Relaxed crystal structures

LiAsSe2 (Cc), relaxed in r2SCAN+D4:
{"group": "Cc", "cell": {"a": 12.367, "b": 5.553, "c": 5.589, "beta": 112.9}, "sites": [["Li", "4a", 0.235, 0.2662, 0.676], ["As", "4a", 0.019, 0.2183, 0.0047], ["Se", "4a", 0.9772, 0.2188, 0.4023], ["Se", "4a", 0.2228, 0.2374, 0.1584]]}

LiAsTeS (Cm), relaxed in r2SCAN+D4:
{"group": "Cm", "cell": {"a": 5.711, "b": 5.607, "c": 5.877, "beta": 93.82}, "sites": [["Li", "2a", 0, 0, 0], ["As", "2a", 0.4878, 0, 0.3975], ["Te", "2a", 0.9503, 0, 0.5057], ["S", "2a", 0.4538, 0, 0.0247]]}

LiAsTeS (P21/m), relaxed in r2SCAN+D4:
{"group": "P2_1/m", "cell": {"a": 4.424, "b": 3.993, "c": 11.099, "beta": 96.32}, "sites": [["Li", "2e", 0.7517, 0.25, 0.0169], ["S", "2e", 0.2756, 0.25, 0.1038], ["As", "2e", 0.3359, 0.25, 0.3063], ["Te", "2e", 0.2635, 0.25, 0.6417]]}

LiAsTeS (Pm), relaxed in r2SCAN+D4:
{"group": "Pm", "cell": {"a": 4.11, "b": 3.961, "c": 5.844, "beta": 94.69}, "sites": [["Li", "1a", 0, 0, 0], ["S", "1b", 0.3915, 0.5, 0.0233], ["As", "1b", 0.4475, 0.5, 0.3983], ["Te", "1a", 0.8866, 0, 0.5046]]}

LiAsTeS (Pmc21), relaxed in r2SCAN+D4:
{"group": "Pmc2_1", "cell": {"a": 3.979, "b": 5.808, "c": 8.353}, "sites": [["Li", "2a", 0, 0.5276, 0.3], ["S", "2b", 0.5, 0.4743, 0.9845], ["As", "2b", 0.5, 0.1018, 0.0189], ["Te", "2a", 0, 1.0388, 0.2335]]}

LiAsSeS (Cc), relaxed in r2SCAN+D4:
{"group": "Cc", "cell": {"a": 12.125, "b": 5.4, "c": 5.485, "beta": 113.32}, "sites": [["Li", "4a", 0.232, 0.261, 0.676], ["As", "4a", 0.0211, 0.2279, -0.0059], ["Se", "4a", 0.9766, 0.23, 0.3973], ["S", "4a", 0.2166, 0.2407, 0.1493]]}

LiAsTeS (Pmc21), relaxed in r2SCAN+D4:
{"group": "Pmc2_1", "cell": {"a": 3.959, "b": 4.166, "c": 11.592}, "sites": [["Li", "2a", 0, 0.6561, 0], ["S", "2b", 0.5, 1.0334, 0.0118], ["As", "2b", 0.5, 1.0489, 0.2001], ["Te", "2a", 0, 0.4681, 0.2532]]}

LiAsTeS (C2), relaxed in r2SCAN+D4:
{"group": "C2", "cell": {"a": 5.869, "b": 5.855, "c": 11.13, "beta": 93.77}, "sites": [["Li", "2a", 0, 0.0017, 0], ["Li", "2a", 0, 0.5, 0], ["S", "4c", 0.7625, 0.2515, 0.1061], ["As", "4c", 0.7881, 0.251, 0.3072], ["Te", "4c", 0.2442, 0.2038, 0.3584]]}

LiAsTeS (P1), relaxed in r2SCAN+D4:
{"group": "P1", "cell": {"a": 4.152, "b": 4.07, "c": 16.871, "alpha": 88.37, "beta": 93.29, "gamma": 90.06}, "sites": [["Li", "1a", 0, 0, 0], ["Li", "1a", 0.4979, 0.498, 0.0043], ["Li", "1a", 0.5752, 0.9537, 0.4085], ["S", "1a", 0.015, 0.4919, 0.0743], ["S", "1a", 0.9357, 0.454, 0.4097], ["S", "1a", 0.4849, 0.0071, 0.9326], ["As", "1a", 0.0554, 0.4765, 0.2063], ["As", "1a", -0.0102, 0.4377, 0.5398], ["As", "1a", 0.4528, 0.0246, 0.7994], ["Te", "1a", 0.4732, 0.9737, 0.237], ["Te", "1a", 0.4137, 0.9346, 0.5769], ["Te", "1a", 0.9475, 0.4385, 0.7661]]}
